Relaxed point defects in ZrSiO4 (I41/amd)

Each is one defect in a periodic cell, named by the atoms that it adds and removes. Nearby atoms may have rearranged, and its site needn't be the most stable one. Unless it was free, the lattice is the bulk crystal's, which may come from another functional.

One interstitial He atom (HeO32Si8Zr8), relaxed in r2SCAN with the lattice free:
49
Lattice="0.0087 6.6329 5.9788 -6.6482 0 5.9695 13.2963 -13.2658 -11.9391" pbc="T T T"
Zr 9.962 -11.638 -8.196
O 9.936 -9.542 -7.776
Si 9.956 -8.315 -6.708
O 8.727 -8.294 -5.645
O 11.171 -8.315 -5.631
Zr 6.627 -8.33 -5.221
O 6.632 -10.424 -4.79
O 6.624 -6.233 -4.801
O 9.961 -6.226 -4.146
Si 6.701 -5.012 -3.733
O 5.404 -8.338 -3.304
O 7.845 -8.297 -3.291
O 5.429 -4.95 -2.71
O 7.877 -5.063 -2.627
Si 6.618 -8.323 -2.227
Zr 3.29 -5.013 -2.249
O 3.33 -7.107 -1.823
O 3.312 -2.908 -1.821
O 6.606 -7.105 -1.154
O 6.653 -2.91 -1.165
Zr 6.627 -5.005 -0.745
Si 3.323 -1.69 -0.744
O 2.115 -5.048 -0.351
O 4.541 -5.001 -0.327
O 2.096 -1.664 0.32
O 4.537 -1.705 0.333
Si 3.317 -5.011 0.743
Zr 0.008 -1.682 0.748
O 0.266 -3.811 1.155
O -0.021 0.407 1.174
O 3.309 -3.791 1.819
O 3.317 0.4 1.83
Zr 3.313 -1.697 2.249
Si -0.024 1.621 2.255
O -1.231 -1.683 2.66
O 1.214 -1.662 2.674
O -1.248 1.632 3.326
O 1.178 1.585 3.349
Si -0.015 -1.683 3.737
O -3.313 -0.472 4.152
O -0.037 -0.474 4.821
O -0.02 3.725 4.819
Zr 0.002 1.62 5.247
O -4.585 1.57 5.625
O -2.136 1.683 5.708
Si -3.408 1.621 6.731
He -1.673 3.132 7.472
O -3.621 2.822 7.812
Zr -3.363 4.951 8.22

One interstitial Cu atom (CuO48Si12Zr12, net moment 1 μB), relaxed in r2SCAN with the lattice free:
73
Lattice="6.6415 -6.6415 -0.0127 -3.3634 -3.3462 8.9798 -13.4364 -13.402 17.9597" pbc="T T T"
O -1.262 -1.709 2.677
O 1.199 -5.021 3.313
O 3.29 -9.548 4.176
O 3.313 -7.095 4.167
O -0.03 -7.122 4.801
Si 3.306 -8.322 5.238
Zr -0.025 -5.008 5.225
O -2.147 -5.023 5.67
O 2.066 -8.318 6.29
Zr -0.039 -8.348 6.714
Si -3.382 -5.029 6.737
O -0.077 -10.455 7.139
O 0.002 -6.234 7.112
O -3.406 -6.274 7.788
O -3.41 -3.833 7.828
Si -0.098 -11.676 8.207
Zr -3.351 -8.372 8.197
O -1.28 -8.342 8.643
O 1.142 -8.334 8.625
O -1.309 -11.674 9.287
O 1.119 -11.69 9.287
Si -0.057 -8.348 9.716
Zr -3.474 -5.123 9.722
O -3.384 -9.599 10.145
O -3.4 -7.171 10.145
O -0.052 -9.57 10.789
O -6.645 -7.075 10.833
Zr -0.081 -11.641 11.235
Si -3.386 -8.388 11.224
O -4.589 -11.696 11.632
O -2.159 -11.696 11.646
O -2.192 -15.026 12.257
O -4.602 -8.363 12.309
Si -3.385 -11.693 12.712
Zr -6.715 -8.35 12.735
O -6.743 -10.475 13.115
O -3.391 -12.917 13.786
Zr -3.428 -15.025 14.207
Si -6.741 -11.694 14.194
O -5.541 -15.03 14.631
O -7.956 -8.378 14.624
O -7.968 -11.71 15.256
O -5.515 -11.687 15.265
Si -6.766 -15.022 15.699
Zr -10.065 -11.709 15.689
O -3.436 -16.238 16.103
O -10.099 -13.829 16.155
O -6.769 -16.225 16.78
O -6.769 -13.796 16.766
Zr -6.829 -18.34 17.177
Si -10.068 -15.092 17.177
O -8.79 -11.64 17.591
O -11.218 -11.603 17.657
O -11.339 -15.185 18.214
O -8.877 -15.069 18.274
Zr -6.767 -15.039 18.696
Cu -11.704 -13.336 18.702
Si -9.949 -11.58 18.702
O -6.796 -17.15 19.118
O -6.912 -19.612 19.178
O -9.971 -12.849 19.747
O -10.117 -17.204 19.786
Si -6.819 -18.341 20.214
Zr -10.067 -15.102 20.215
O -12.257 -15.115 20.596
O -8.017 -18.344 21.299
Zr -10.131 -18.385 21.698
Si -13.454 -15.086 21.688
O -10.1 -16.28 22.122
O -13.457 -16.297 22.78
O -13.448 -13.851 22.754
O -11.353 -18.373 23.605
O -8.912 -21.726 24.276

One interstitial Ni atom (NiO48Si12Zr12), relaxed in r2SCAN with the lattice free:
73
Lattice="6.6699 -6.6833 0.0021 6.6247 6.638 -0.0003 -16.6509 10.046 8.9915" pbc="T T T"
O 8.755 -1.68 0.329
O 2.099 -1.631 0.319
O 4.549 -1.643 0.35
O 4.517 5.008 0.35
Zr 6.659 -1.66 0.767
Si 9.985 1.616 0.758
Si 3.312 1.673 0.76
Zr 6.615 5.027 0.776
O 6.629 0.43 1.21
O -0.013 0.477 1.189
O -0.001 2.923 1.184
O 6.659 2.889 1.171
O 3.332 -3.775 1.803
O 3.327 0.452 1.836
O 3.313 2.895 1.834
O 3.346 7.105 1.86
Zr 3.334 -1.665 2.248
Si -0.004 1.7 2.254
Si 6.645 1.674 2.252
Zr 3.309 5.007 2.259
O 1.23 -1.625 2.667
O -1.233 4.996 2.693
O 1.214 5.035 2.667
O 5.418 4.995 2.685
O -1.221 1.715 3.334
O 1.222 1.674 3.317
O 1.197 8.347 3.326
O -1.241 8.371 3.334
Zr -3.324 1.695 3.742
Zr 3.315 1.685 3.739
Si 0.02 -1.635 3.753
Si 0.002 5.02 3.753
O -3.403 3.797 4.128
O 3.317 3.797 4.167
O -3.319 6.245 4.179
O 3.326 6.238 4.179
O -6.633 3.823 4.818
O 0.068 3.781 4.803
O -0.003 6.248 4.818
O -6.652 6.269 4.822
Si -3.356 4.997 5.223
Zr -6.682 8.37 5.241
Zr -0.004 8.369 5.23
Si -3.331 11.7 5.245
O -4.586 8.403 5.639
O -4.55 1.702 5.674
O -2.112 1.715 5.678
O -2.148 8.46 5.674
O -2.074 4.769 6.218
O -4.549 5.019 6.324
O -8.732 5.054 6.313
O -4.538 11.718 6.326
Si -3.407 8.462 6.738
Zr -6.629 11.631 6.743
Zr -6.652 5.047 6.753
Si -10.002 8.383 6.751
Ni -1.915 6.503 6.958
O -6.638 2.945 7.169
O -6.671 7.127 7.179
O -6.64 9.543 7.156
O -6.667 13.826 7.199
O -9.989 7.161 7.82
O -3.498 7.241 7.848
O -10.034 9.581 7.849
O -3.372 9.65 7.828
Zr -9.976 5.083 8.253
Si -6.672 8.347 8.252
Si -13.31 8.432 8.261
Zr -10.025 11.672 8.263
O -7.89 5.036 8.682
O -7.886 11.543 8.698
O -12.127 11.726 8.673
O -5.441 11.685 8.68

One interstitial Li atom (LiO48Si12Zr12, net moment 1 μB), relaxed in r2SCAN with the lattice free:
73
Lattice="6.6604 -6.6604 -0.0004 -3.3325 -3.3319 8.9735 -13.3293 -13.3281 17.947" pbc="T T T"
O -1.168 -1.667 2.668
O 1.23 -5.006 3.32
O 3.371 -7.101 4.15
O -0.003 -7.122 4.818
Si 3.353 -8.323 5.223
Zr 0.017 -5.015 5.241
O -2.083 -4.999 5.666
O 2.13 -8.325 6.302
Zr 0.017 -8.339 6.726
Si -3.306 -4.997 6.737
O 0.031 -6.232 7.147
O 0.028 -10.447 7.155
O -3.3 -6.23 7.801
O -3.302 -3.779 7.816
Si 0.034 -11.667 8.234
Zr -3.319 -8.343 8.217
O -1.208 -8.33 8.637
O 1.244 -8.321 8.659
O -1.213 -11.684 9.275
O 1.255 -11.65 9.307
Si 0.002 -8.307 9.713
Zr -3.272 -5.053 9.703
O -3.318 -9.559 10.139
O -3.31 -7.13 10.138
O 0.029 -9.528 10.79
O -6.643 -7.189 10.799
Zr -0.066 -11.754 11.215
Si -3.317 -8.345 11.216
O -4.575 -11.675 11.646
O -2.162 -11.671 11.633
O -2.059 -14.952 12.315
O -4.531 -8.346 12.292
Si -3.356 -11.673 12.716
Zr -6.621 -8.341 12.718
O -6.648 -12.878 13.147
O -6.649 -10.434 13.146
O 0.004 -12.902 13.155
O -3.342 -12.899 13.789
O -9.958 -10.448 13.772
Zr -3.3 -15.001 14.228
Si -6.646 -11.655 14.213
O -5.415 -14.994 14.615
O -7.865 -8.338 14.649
O -7.869 -11.661 15.285
O -5.425 -11.663 15.285
Si -6.634 -14.998 15.694
Zr -9.975 -11.675 15.705
O -3.301 -16.223 16.129
O -9.968 -13.784 16.12
O -6.642 -16.224 16.756
O -6.635 -13.775 16.765
Zr -6.646 -18.32 17.176
Si -9.959 -15.006 17.192
O -11.203 -11.702 17.616
O -8.758 -11.695 17.613
O -11.183 -15.008 18.258
O -8.738 -15.009 18.259
Zr -6.646 -14.981 18.687
Si -9.978 -11.716 18.688
O -6.596 -17.079 19.089
O -6.664 -19.531 19.17
O -9.998 -17.093 19.766
O -9.98 -12.934 19.759
Li -8.224 -19.911 20.189
Si -6.561 -18.248 20.189
Zr -9.975 -15.002 20.189
O -12.066 -15.026 20.612
O -7.843 -18.351 21.208
Zr -10.022 -18.296 21.701
Si -13.276 -15.022 21.692
O -13.299 -16.232 22.768
O -11.199 -18.324 23.604
O -8.755 -21.657 24.249

One interstitial Mg atom (MgO48Si12Zr12, net moment 2 μB), relaxed in r2SCAN with the lattice free:
73
Lattice="6.681 -6.71 -0.0017 6.6821 6.7111 0.0018 -16.703 10.0671 8.9771" pbc="T T T"
Mg 1.739 0.001 0
O 2.202 -1.869 0.321
O 4.629 -1.756 0.338
O 8.772 -1.689 0.324
O 4.487 5.056 0.345
Zr 6.709 -1.683 0.746
Si 9.98 1.662 0.756
Si 3.451 1.802 0.751
Zr 6.576 4.884 0.801
O 6.682 0.371 1.193
O 0.122 0.484 1.166
O 6.696 2.787 1.181
O -0.036 2.946 1.206
O 3.221 0.421 1.61
O 3.295 7.156 1.839
O 3.343 -3.838 1.85
O 3.44 2.921 1.898
Si 0.021 1.696 2.24
Zr 3.368 -1.74 2.261
Si 6.681 1.592 2.253
Zr 3.339 5.059 2.265
O 1.239 -1.728 2.689
O -1.227 5.033 2.684
O 1.24 5.006 2.684
O 5.44 5.006 2.73
O -1.208 1.64 3.31
O 1.244 1.718 3.326
O -1.238 8.318 3.32
O 1.209 8.346 3.346
Zr -3.334 1.672 3.745
Si 0.006 5.02 3.741
Si 0.016 -1.705 3.76
Zr 3.334 1.707 3.785
O -3.347 6.277 4.114
O -3.314 3.819 4.155
O 3.35 3.807 4.195
O 3.344 6.27 4.171
O -0.004 3.796 4.814
O -6.652 6.253 4.814
O 0.004 6.251 4.8
O -6.683 3.788 4.862
Si -3.332 5.062 5.212
Zr -6.68 8.395 5.226
Zr -0.001 8.358 5.207
Si -3.324 11.755 5.249
O -2.123 1.712 5.627
O -4.578 1.754 5.659
O -4.55 8.419 5.673
O -2.107 8.355 5.662
O -4.565 5.043 6.27
O -8.778 5.065 6.31
O -2.105 5.078 6.279
O -4.584 11.763 6.279
Zr -6.654 5.098 6.713
Si -10.017 8.472 6.716
Zr -6.685 11.715 6.721
Si -3.326 8.372 6.752
O -6.67 7.192 7.125
O -6.724 9.617 7.142
O -6.588 13.855 7.087
O -6.805 2.933 7.367
O -3.38 7.121 7.781
O -10.004 7.279 7.793
O -3.229 9.584 7.825
O -10.011 9.696 7.775
Zr -10.13 5.185 8.197
Si -13.256 8.264 8.229
Si -6.717 8.402 8.223
Zr -9.997 11.75 8.22
O -5.538 11.72 8.643
O -12.074 11.818 8.634
O -7.817 5.229 8.662
O -7.934 11.752 8.651

One interstitial Ag atom (AgO48Si12Zr12, net moment 1 μB), relaxed in r2SCAN with the lattice free:
73
Lattice="6.7079 -6.686 -0.0078 6.7058 6.6837 0.0076 -16.769 10.0406 8.9878" pbc="T T T"
Ag 1.678 0.001 0.007
O 2.294 -2.047 0.331
O 4.677 -1.694 0.33
O 8.816 -1.676 0.309
O 4.51 4.982 0.364
Zr 6.75 -1.668 0.752
Si 10.031 1.657 0.767
Si 3.501 1.8 0.766
Zr 6.563 4.916 0.773
O 6.724 0.411 1.2
O -0.333 0.452 1.241
O 6.712 2.841 1.188
O -0.023 2.903 1.173
O 3.429 0.5 1.78
O 3.326 7.117 1.844
O 3.404 -3.835 1.871
O 3.472 2.942 1.902
Zr 3.401 -1.727 2.249
Si 6.715 1.632 2.269
Si -0.072 1.681 2.252
Zr 3.352 5.032 2.29
O 1.236 -1.651 2.639
O -1.21 4.987 2.68
O 1.248 5.005 2.682
O 5.468 4.95 2.714
O 1.215 1.65 3.255
O 1.233 8.346 3.346
O -1.238 1.745 3.386
O -1.215 8.343 3.359
Si 0.026 -1.679 3.733
Zr 3.354 1.674 3.742
Si 0.016 5.013 3.744
Zr -3.349 1.667 3.77
O -3.325 6.239 4.127
O -3.345 3.802 4.163
O 3.332 3.787 4.208
O 3.403 6.237 4.189
O -6.669 3.798 4.84
O 0.038 3.795 4.824
O -6.714 6.239 4.812
O -0.01 6.243 4.799
Si -3.339 5.037 5.226
Zr -6.705 8.37 5.226
Zr 0.001 8.36 5.245
Si -3.329 11.699 5.279
O -4.593 8.279 5.585
O -4.566 1.709 5.652
O -2.117 1.689 5.673
O -2.142 8.379 5.705
O -4.565 5.047 6.291
O -2.111 5.039 6.296
O -4.594 11.773 6.302
O -8.821 4.993 6.36
Zr -6.662 5.078 6.722
Si -10.054 8.407 6.738
Si -3.425 8.352 6.721
Zr -6.712 11.689 6.719
O -6.649 7.182 7.112
O -6.597 13.783 7.096
O -6.646 2.856 7.197
O -6.725 9.6 7.161
O -3.677 9.582 7.734
O -3.374 7.133 7.808
O -10.063 7.195 7.813
O -10.044 9.63 7.806
Zr -10.207 5.118 8.222
Si -13.275 8.243 8.221
Si -6.731 8.373 8.227
Zr -10.02 11.709 8.236
O -5.557 11.737 8.641
O -7.762 5.398 8.651
O -12.087 11.737 8.654
O -7.957 11.707 8.68

One interstitial B atom (BO48Si12Zr12, net moment 1 μB), relaxed in r2SCAN with the lattice free:
73
Lattice="6.623 -6.6459 -0.0964 -3.3123 -3.1921 9.0231 -13.2526 -13.0354 17.9465" pbc="T T T"
B 2.616 -3.47 0.898
O -1.214 -1.596 2.676
O 1.207 -4.932 3.286
O 3.356 -9.409 4.042
O 3.334 -6.97 4.067
O 0.07 -7.023 4.716
Si 3.359 -8.193 5.134
Zr 0.007 -4.932 5.206
O -2.065 -4.879 5.646
O 2.14 -8.233 6.195
Zr 0.03 -8.326 6.568
Si -3.279 -4.871 6.731
O 0.109 -6.178 7.101
O -3.323 -6.086 7.811
O -3.209 -3.673 7.848
Si 0.013 -11.569 8.089
Zr -3.287 -8.19 8.196
O -1.225 -8.812 8.281
O 1.221 -8.425 8.47
O -1.213 -11.508 9.159
O 1.212 -11.469 9.203
Si -0.143 -8.361 9.398
Zr -3.369 -4.824 9.764
O -3.274 -9.352 10.113
O -3.406 -6.894 10.174
O 0.007 -9.285 10.74
O -6.619 -6.868 10.779
Zr 0.015 -11.383 11.135
Si -3.31 -8.142 11.213
O -2.052 -11.457 11.553
O -4.477 -11.375 11.611
O -2.107 -14.755 12.179
O -4.54 -8.16 12.291
Si -3.244 -11.418 12.653
Zr -6.626 -8.018 12.725
O -6.664 -10.109 13.192
O -6.548 -12.56 13.275
O -3.294 -12.662 13.695
O -9.926 -10.229 13.782
Zr -3.293 -14.792 14.115
Si -6.628 -11.323 14.284
O -5.394 -14.733 14.582
O -7.799 -8.054 14.651
O -7.85 -11.368 15.34
O -5.389 -11.203 15.284
Si -6.63 -14.705 15.643
Zr -9.94 -11.457 15.739
O -3.195 -13.631 15.949
O -3.295 -16.014 16.073
O -10.007 -13.574 16.179
O -6.658 -15.936 16.701
O -6.691 -13.496 16.727
Zr -6.653 -18.029 17.081
Si -9.842 -14.859 17.16
O -11.172 -11.346 17.647
O -8.726 -11.388 17.663
O -11.092 -15.189 18.274
O -8.703 -14.65 18.29
Zr -6.618 -14.669 18.647
Si -9.951 -11.285 18.721
O -6.626 -19.205 19.033
O -6.685 -16.761 19.051
O -9.992 -12.492 19.803
Si -6.649 -17.982 20.121
O -10.1 -16.425 20.112
Zr -9.856 -14.455 20.435
O -12.036 -14.565 20.613
O -7.86 -17.964 21.211
Zr -9.943 -17.882 21.681
Si -13.238 -14.626 21.706
O -13.226 -15.86 22.775
O -11.151 -17.898 23.575
O -8.694 -21.24 24.18

One interstitial F atom (FO48Si12Zr12, net moment 1 μB), relaxed in r2SCAN with the lattice free:
73
Lattice="6.6051 -6.6148 0.018 -3.3164 -3.297 -8.9851 13.2817 13.2525 17.9401" pbc="T T T"
O -1.201 -4.979 -8.615
O 2.095 -4.946 -6.296
O 4.5 -8.311 -5.581
Si 3.307 -4.946 -5.219
Zr -0.004 -1.69 -5.202
O 3.314 -6.168 -4.162
O 3.314 -3.729 -4.144
O 1.238 -1.719 -3.323
O 5.412 -4.981 -2.617
Zr 3.299 -4.942 -2.229
Si 0.046 -1.647 -2.22
O 3.316 -2.864 -1.792
O 3.318 -0.424 -1.797
O 0.236 -0.407 -1.196
O 6.662 -2.858 -1.131
Zr 6.648 -4.964 -0.707
Si 3.329 -1.646 -0.72
O 4.557 1.608 -0.256
O 2.132 1.68 -0.315
O 4.558 -1.664 0.343
O 8.837 -1.635 0.382
Zr 6.652 -1.649 0.769
Si 3.312 1.621 0.801
O 6.643 -3.746 1.224
O 6.666 0.435 1.197
O 3.322 0.377 1.848
O 3.131 2.766 1.954
Zr 9.926 -1.707 2.337
Si 6.669 1.663 2.264
O 7.848 -1.651 2.695
O 5.43 5.056 2.68
O 5.419 1.684 3.303
O 7.861 1.646 3.368
Zr 9.953 1.647 3.762
Si 6.649 4.994 3.758
O 9.966 -2.879 4.225
O 9.906 -0.452 4.202
O 6.63 3.765 4.826
O 6.674 6.196 4.85
Si 9.946 -1.653 5.294
Zr 6.642 1.669 5.26
O 11.158 1.606 5.658
O 8.728 1.657 5.712
O 11.176 -1.599 6.347
O 8.742 4.959 6.351
Si 9.964 1.647 6.761
Zr 6.658 4.985 6.778
O 13.054 2.925 7.064
O 13.336 0.494 7.202
O 10.001 2.869 7.834
O 9.949 7.101 7.832
Si 13.263 1.773 8.191
Zr 9.974 4.971 8.267
O 12.073 4.953 8.664
O 14.634 2.427 8.876
F 7.908 7.276 9.676
Zr 9.991 8.289 9.721
Si 13.28 4.941 9.756
O 16.646 3.773 10.16
O 10.098 6.167 10.172
O 13.279 6.169 10.822
O 13.258 3.73 10.85
Si 16.597 4.98 11.245
Zr 13.282 8.258 11.239
O 11.18 8.273 11.662
O 15.361 4.966 12.301
O 13.281 7.043 13.179
O 13.25 9.478 13.162
Zr 16.574 4.978 14.223
Si 13.266 8.268 14.245
O 12.079 11.65 14.68
O 14.487 8.316 15.312
O 17.818 8.276 17.66
